Relaxed surfaces of Al2SiO5 (I41/amd)

Miller indices refer to the conventional cell with roughly a = 5.1 Å, c = 12.1 Å. A slab's termination, or an adsorbate's site, needn't be the most stable one. Unless it was free, the lattice is the bulk crystal's, which may come from another functional.

A (001) slab (16 Al, 40 O and 8 Si atoms), relaxed in r2SCAN:
64
Lattice="5.151 0 0 0 10.302 0 0 0 25.9188" pbc="T T F"
O 1.14 1.24 7.318
O 1.14 3.911 7.318
O 1.436 6.391 7.318
O 1.436 9.062 7.318
Al 0.192 2.576 7.603
Al 2.383 7.727 7.603
Si 1.288 0 8.307
Si 1.288 5.151 8.307
O 3.936 2.576 8.54
O 3.791 7.727 8.54
O 2.619 0.03 9.27
O 2.619 5.121 9.27
O 5.108 5.181 9.27
O 5.108 10.272 9.27
Al 3.843 1.275 9.957
Al 3.843 3.876 9.957
Al 3.884 6.426 9.957
Al 3.884 9.027 9.957
O 2.629 2.576 10.591
O 5.069 2.576 10.644
O 2.657 7.727 10.644
O 5.098 7.727 10.591
O 3.863 0 11.428
O 3.863 5.151 11.428
Si 1.289 2.576 11.483
Si 1.287 7.727 11.483
O 1.295 1.217 12.353
O 1.295 3.934 12.353
O 1.281 6.368 12.353
O 1.281 9.085 12.353
Al 0 0.005 12.959
Al 0 5.146 12.959
Al 2.576 5.156 12.959
Al 2.576 10.297 12.959
O 3.856 1.217 13.565
O 3.856 3.934 13.565
O 3.87 6.368 13.565
O 3.87 9.085 13.565
Si 3.862 2.576 14.436
Si 3.864 7.727 14.436
O 1.288 0 14.491
O 1.288 5.151 14.491
O 0.082 2.576 15.274
O 2.522 2.576 15.327
O 0.053 7.727 15.327
O 2.494 7.727 15.274
Al 1.308 1.275 15.962
Al 1.308 3.876 15.962
Al 1.267 6.426 15.962
Al 1.267 9.027 15.962
O 2.532 0.03 16.649
O 2.532 5.121 16.649
O 0.043 5.181 16.649
O 0.043 10.272 16.649
O 1.215 2.576 17.379
O 1.36 7.727 17.379
Si 3.863 0 17.612
Si 3.863 5.151 17.612
Al 4.959 2.576 18.315
Al 2.768 7.727 18.315
O 4.011 1.24 18.601
O 4.011 3.911 18.601
O 3.715 6.391 18.601
O 3.715 9.062 18.601

A (001) slab (8 Al, 20 O and 4 Si atoms), relaxed in r2SCAN with the first 12 atoms held:
32
Lattice="5.151 0 0 0 5.151 0 0 0 25.0496" pbc="T T F"
O 1.357 3.863 10.829
O 3.794 3.863 10.829
Al 2.576 0 11.46
Al 2.576 2.576 11.46
O 1.357 1.288 12.09
O 3.794 1.288 12.09
Si 0 1.288 12.959
O 2.576 3.863 12.959
O 0 2.645 13.828
O 0 5.081 13.828
Al 1.288 3.863 14.459
Al 3.863 3.863 14.459
Si 2.576 3.863 6.823
O 0 1.288 7.074
O 2.576 0.03 7.758
O 2.576 2.546 7.758
Al 1.259 1.288 8.405
Al 3.892 1.288 8.405
O 0 0.074 9.138
O 0 2.502 9.138
O 2.576 1.288 9.922
Si 0 3.863 9.964
O 2.576 2.63 15.19
O 2.576 5.096 15.19
O 0 3.863 15.876
Si 2.576 1.288 16.112
O 1.194 1.288 17.005
O 3.957 1.288 17.005
Al 0 2.682 17.34
Al 0 5.044 17.34
O 1.086 3.863 18.162
O 4.065 3.863 18.162
